Relaxed surfaces of AgCuCdSnS4 (I-4)

Miller indices refer to the conventional cell with roughly a = 5.7 Å, c = 11.1 Å. A slab's termination, or an adsorbate's site, needn't be the most stable one. Unless it was free, the lattice is the bulk crystal's, which may come from another functional.

A (001) slab (6 Ag, 6 Cd, 6 Cu, 24 S and 6 Sn atoms), relaxed in r2SCAN with the first 28 atoms held:
48
Lattice="8.0904 0 0 0 8.0904 0 0 0 31.104" pbc="T T F"
S 8.012 1.871 11.442
S 4.124 2.174 11.442
S 3.966 5.917 11.442
S 0.079 6.219 11.442
Cu 0 0 12.768
Ag 4.045 0 12.768
Ag 0 4.045 12.768
Cu 4.045 4.045 12.768
S 1.871 0.079 14.094
S 2.174 3.966 14.094
S 5.917 4.124 14.094
S 6.219 8.012 14.094
Sn 2.023 2.023 15.552
Cd 6.068 2.023 15.552
Cd 2.023 6.068 15.552
Sn 6.068 6.068 15.552
S 3.966 1.871 17.01
S 0.079 2.174 17.01
S 8.012 5.917 17.01
S 4.124 6.219 17.01
Ag 0 0 18.336
Cu 4.045 0 18.336
Cu 0 4.045 18.336
Ag 4.045 4.045 18.336
S 5.917 0.079 19.662
S 6.219 3.966 19.662
S 1.871 4.124 19.662
S 2.174 8.012 19.662
Ag 0 0 7.414
Cu 4.045 0 8.171
S 6.15 3.864 8.409
S 1.941 4.226 8.409
S 2.024 0.003 8.639
S 6.067 8.088 8.639
Sn 6.078 2.131 9.985
Cd 2.005 2.309 9.987
Cd 6.085 5.781 9.987
Sn 2.012 5.959 9.985
Sn 6.069 2.001 21.123
Sn 2.022 6.089 21.123
Cd 2.002 2.002 21.16
Cd 6.088 6.088 21.16
S 7.972 1.721 22.617
S 4.14 1.935 22.631
S 3.95 6.155 22.631
S 0.119 6.37 22.617
Cu 4.045 4.045 22.718
Ag 0 4.045 22.923

A (001) slab (3 Ag, 3 Cd, 3 Cu, 12 S and 3 Sn atoms), relaxed in r2SCAN with the first 12 atoms held:
24
Lattice="5.7208 0 0 0 5.7208 0 0 0 29.7783" pbc="T T F"
S 4.342 1.267 11.442
S 1.379 4.453 11.442
Cu 0 0 12.768
Ag 2.86 2.86 12.768
S 1.267 1.379 14.094
S 4.453 4.342 14.094
Cd 2.86 0 15.552
Sn 0 2.86 15.552
S 4.239 1.593 17.01
S 1.481 4.128 17.01
Ag 0 0 18.336
Cu 2.86 2.86 18.336
Ag 0 0 7.151
Cu 2.86 2.86 7.816
S 1.322 1.562 8.278
S 4.399 4.159 8.278
Sn 2.86 0 9.857
Cd 0 2.86 10.103
S 1.589 1.476 19.596
S 4.132 4.245 19.596
Sn 2.86 0 21.136
Cd 0 2.86 21.177
S 4.353 1.232 22.498
S 1.368 4.489 22.498

A (103) slab (4 Ag, 4 Cd, 4 Cu, 16 S and 4 Sn atoms), relaxed in r2SCAN with the first 12 atoms held:
32
Lattice="5.7208 0 0 -2.8604 10.2294 0 0 0 26.6107" pbc="T T F"
S 1.593 6.583 11.264
Cu 2.86 8.461 11.626
S 4.342 0.016 12.048
Cd 0 2.147 12.404
S 4.128 4.097 12.877
Ag 0 6.062 13.183
S -1.481 8.119 13.428
Sn 0 9.976 13.961
S 1.593 1.784 14.378
Cu 2.86 3.662 14.74
S 1.481 5.447 15.162
Cd 2.86 7.577 15.518
S 1.418 7.494 7.305
S 4.578 1.26 7.847
Sn 2.434 9.297 8.34
S 4.232 4.773 8.857
Cu -0.309 2.88 9.071
Cd -0.044 6.791 9.241
Ag 3.138 0.692 9.835
S -1.455 8.951 9.846
S 1.476 2.609 10.361
Sn 2.874 4.563 10.836
S 1.355 9.608 15.948
S 4.318 3.252 16.504
Ag 0.304 1.196 16.585
Sn -0.049 5.213 17.059
Cu -0.299 9.623 17.402
S -1.138 7.393 17.465
Cd 2.473 2.686 18.152
Ag 2.832 6.256 18.586
S 1.4 0.603 18.744
S 1.141 4.697 19.115

A (112) slab (4 Ag, 4 Cd, 4 Cu, 16 S and 4 Sn atoms), relaxed in r2SCAN with the first 16 atoms held:
32
Lattice="6.8823 0 0 0 8.0904 0 0 0 25.1977" pbc="T T F"
S 6.855 3.966 10.473
S 3.479 6.219 10.609
S 6.677 0.079 10.718
S 3.386 1.871 10.737
Cu 4.505 0 11.452
Sn 1.064 2.023 11.452
Ag 4.505 4.045 11.452
Cd 1.064 6.068 11.452
S 4.477 8.012 13.745
S 1.101 2.174 13.882
S 4.299 4.124 13.99
S 1.008 5.917 14.01
Ag 2.127 0 14.725
Cd 5.568 2.023 14.725
Cu 2.127 4.045 14.725
Sn 5.568 6.068 14.725
S 2.398 7.997 7.22
S 5.929 2.162 7.434
S 2.203 4.118 7.445
S 5.794 5.91 7.461
Cd 3.527 2.022 8.075
Cu 6.862 4.03 8.123
Sn 3.471 6.056 8.139
Ag 0.002 8.087 8.061
S 2.139 3.902 17.039
S 5.563 6.212 17.18
S 1.902 0.222 17.311
S 5.336 1.882 17.276
Cd 3.023 6.158 17.32
Cu 6.6 0.088 17.374
Ag 6.599 3.949 17.416
Sn 3.151 2.102 18.568
